Relaxed structures: Fm-3m TaN(100) on Fm-3m LaSe(100)

2 cells of TaN(100) on 1 of LaSe(100), with [010] along [011]; the film is strained by −2.0% and −2.0% in the plane and +1.2% along its normal. The learned potential PET-MAD placed the film on the substrate, for up to three pairs of terminations. DFT then relaxed up to 6 Å on each side of the interface, with the rest of the substrate held and the rest of the film rigid, and the same atoms of each slab alone.

The interface (4 La, 12 N, 4 Se and 12 Ta atoms), relaxed in r2SCAN+rVV10:
32
Lattice="4.3016 0 0 0 4.3016 0 0 0 38.4" pbc="T T F"
Se 4.301 0.008 7.218
La 2.149 2.159 7.512
La 4.301 0.003 10.369
Se 2.15 2.154 10.413
La 2.149 2.157 13.361
Se 4.3 0.006 13.512
Se 2.148 2.158 16.378
La 4.299 0.006 16.684
N 4.296 4.298 19.22
N 2.145 2.144 19.495
Ta 4.296 2.149 19.767
Ta 2.146 4.294 19.767
Ta 2.144 2.147 21.731
Ta 4.295 4.294 21.656
N 4.295 2.143 21.929
N 2.144 4.298 21.928
N 2.146 2.145 23.927
N 4.296 4.296 23.888
Ta 4.298 2.145 24.27
Ta 2.146 4.297 24.269
Ta 2.135 2.143 26.201
Ta 4.286 4.294 26.201
N 4.283 2.143 26.48
N 2.132 4.294 26.48
N 2.156 2.15 28.46
N 0.005 4.3 28.46
Ta 0.006 2.149 28.733
Ta 2.157 4.299 28.733
Ta 2.143 2.137 30.669
Ta 4.294 4.288 30.669
N 4.294 2.138 31.046
N 2.143 4.289 31.046

The strained slab of Fm-3m TaN(100) alone (12 N and 12 Ta atoms), relaxed in r2SCAN+rVV10:
24
Lattice="4.3016 0 0 0 4.3016 0 0 0 25.6" pbc="T T F"
N 4.291 0.015 6.898
N 2.138 2.166 6.898
Ta 2.138 0.015 7.356
Ta 4.291 2.166 7.356
Ta 4.29 0.015 9.248
Ta 2.139 2.168 9.247
N 2.141 0.017 9.543
N 4.289 2.166 9.543
N 4.293 0.015 11.497
N 2.138 2.166 11.497
Ta 2.144 0.016 11.851
Ta 4.289 2.165 11.851
Ta 4.284 0.017 13.788
Ta 2.133 2.168 13.788
N 2.13 0.018 14.066
N 4.281 2.168 14.066
N 0.003 0.024 16.047
N 2.154 2.175 16.047
Ta 2.155 0.023 16.319
Ta 0.004 2.174 16.319
Ta 4.292 0.011 18.256
Ta 2.141 2.162 18.256
N 2.141 0.013 18.633
N 4.292 2.163 18.633
